Relaxed crystal structures

Al8SbAs7 (F-43m), relaxed in r2SCANh:
{"group": "F-43m", "cell": {"a": 11.462}, "sites": [["Al", "16e", 0.1301, 0.1301, 0.1301], ["Al", "16e", 0.6247, 0.6247, 0.6247], ["Sb", "4a", 0, 0, 0], ["As", "4b", 0.5, 0.5, 0.5], ["As", "24g", 0.5005, 0.25, 0.25]]}

Al5As3Se3 (Pmm2), relaxed in r2SCANh:
{"group": "Pmm2", "cell": {"a": 3.949, "b": 11.825, "c": 5.65}, "sites": [["Al", "1a", 0, 0, 0], ["Al", "2g", 0, 0.3417, 0.0096], ["Al", "2h", 0.5, 0.169, 0.5036], ["As", "1c", 0.5, 0, 0.2547], ["As", "2g", 0, 0.1722, 0.7569], ["Se", "1b", 0, 0.5, 0.7682], ["Se", "2h", 0.5, 0.3398, 0.2695]]}

Al5Sb3Te3 (Pmm2), relaxed in r2SCANh:
{"group": "Pmm2", "cell": {"a": 4.288, "b": 12.873, "c": 6.162}, "sites": [["Al", "1a", 0, 0, 0], ["Al", "2g", 0, 0.3405, 0.0109], ["Al", "2h", 0.5, 0.1688, 0.5032], ["Sb", "1c", 0.5, 0, 0.2546], ["Sb", "2g", 0, 0.1718, 0.7576], ["Te", "1b", 0, 0.5, 0.7646], ["Te", "2h", 0.5, 0.3427, 0.2748]]}

SbAsSe3 (Pnma), relaxed in r2SCANh:
{"group": "Pnma", "cell": {"a": 10.066, "b": 3.854, "c": 14.077}, "sites": [["Sb", "4c", 0.024, 0.25, 0.1271], ["As", "4c", 0.1506, 0.25, 0.5662], ["Se", "4c", 0.1575, 0.25, 0.9701], ["Se", "4c", 0.3051, 0.25, 0.7028], ["Se", "4c", 0.4887, 0.25, 0.1254]]}

SbAsSe3 (P21/c), relaxed in r2SCANh:
{"group": "P2_1/n", "cell": {"a": 12.454, "b": 10.587, "c": 4.557, "beta": 91.84}, "sites": [["As", "4e", 0.2751, 0.2034, 0.8638], ["Sb", "4e", 0.4996, 0.3275, 0.3818], ["Se", "4e", 0.4044, 0.1235, 0.5302], ["Se", "4e", 0.3514, 0.4039, 0.0012], ["Se", "4e", 0.133, 0.2966, 0.5575]]}

Al2SbP (I-42d), relaxed in r2SCANh:
{"group": "I-42d", "cell": {"a": 5.818, "c": 11.546}, "sites": [["Al", "8d", 0.2875, 0.25, 0.125], ["Sb", "4a", 0, 0, 0], ["P", "4b", 0, 0, 0.5]]}

Sr3Al2As4 (C2/c), relaxed in r2SCANh:
{"group": "C2/c", "cell": {"a": 13.537, "b": 10.464, "c": 6.837, "beta": 90.69}, "sites": [["Sr", "4e", 0, 0.0982, 0.25], ["Sr", "8f", 0.1226, 0.3702, 0.5389], ["Al", "8f", 0.205, 0.1232, 0.9192], ["As", "8f", 0.1167, 0.324, 0.024], ["As", "8f", 0.1592, 0.0815, 0.5755]]}
